Relaxed point defects in FeAlSi2 (Cmcm)

Each is one defect in a periodic cell, named by the atoms that it adds and removes. Nearby atoms may have rearranged, and its site needn't be the most stable one. Unless it was free, the lattice is the bulk crystal's, which may come from another functional.

Ru in place of one Fe atom (Al16Fe15RuSi32), relaxed in r2SCAN:
64
Lattice="6.9747 0 -7.0604 6.9747 0 7.0604 -6.9747 -8.3256 0" pbc="T T T"
Ru 0 -6.504 -5.295
Al 1.764 -4.636 -5.295
Fe 5.25 -2.35 -5.295
Al 6.975 -0.609 -5.295
Si 3.47 -2.911 -3.874
Si -1.781 -7.147 -3.756
Si 1.781 -7.147 -3.756
Si 6.975 -2.974 -3.822
Si 3.468 -5.342 -3.255
Si 5.233 -1.233 -3.211
Si 8.716 -1.233 -3.211
Si 0 -5.387 -3.096
Al -3.487 -7.838 -1.765
Al 3.487 -7.838 -1.765
Fe 5.169 -5.985 -1.8
Al 1.765 -3.631 -1.753
Al 5.209 -3.631 -1.777
Al 8.74 -3.631 -1.777
Fe 3.487 -1.847 -1.765
Fe 6.975 -1.819 -1.768
Fe 10.462 -1.847 -1.765
Al 0 -7.777 -1.736
Fe -1.806 -5.985 -1.73
Fe 1.806 -5.985 -1.73
Si 6.975 -5.387 -0.434
Si 0 -5.411 -0.327
Si -3.507 -5.342 -0.275
Si 3.507 -5.342 -0.275
Si 1.741 -1.233 -0.319
Si 5.232 -1.212 -0.318
Si 8.718 -1.212 -0.318
Si 12.208 -1.233 -0.319
Si -5.193 -7.147 0.226
Si 5.193 -7.147 0.226
Si -1.77 -7.091 0.344
Si 1.77 -7.091 0.344
Si 0 -2.974 0.292
Si 6.975 -2.965 0.266
Si 3.504 -2.911 0.344
Si 10.445 -2.911 0.344
Fe -3.549 -6.501 1.765
Fe 0 -6.486 1.765
Fe 3.549 -6.501 1.765
Al -1.741 -4.702 1.765
Al 1.741 -4.702 1.765
Al 5.211 -4.636 1.765
Fe 1.725 -2.35 1.765
Fe 5.298 -2.313 1.765
Fe 8.651 -2.313 1.765
Al 3.475 -0.544 1.765
Al 6.975 -0.483 1.765
Al 10.474 -0.544 1.765
Si -1.77 -7.091 3.186
Si 1.77 -7.091 3.186
Si 3.504 -2.911 3.186
Si 6.975 -2.965 3.264
Si 3.507 -5.342 3.805
Si 5.232 -1.212 3.849
Si 8.718 -1.212 3.849
Si 0 -5.411 3.857
Al 0 -7.777 5.266
Fe 1.806 -5.985 5.26
Al 5.209 -3.631 5.308
Fe 6.975 -1.819 5.298
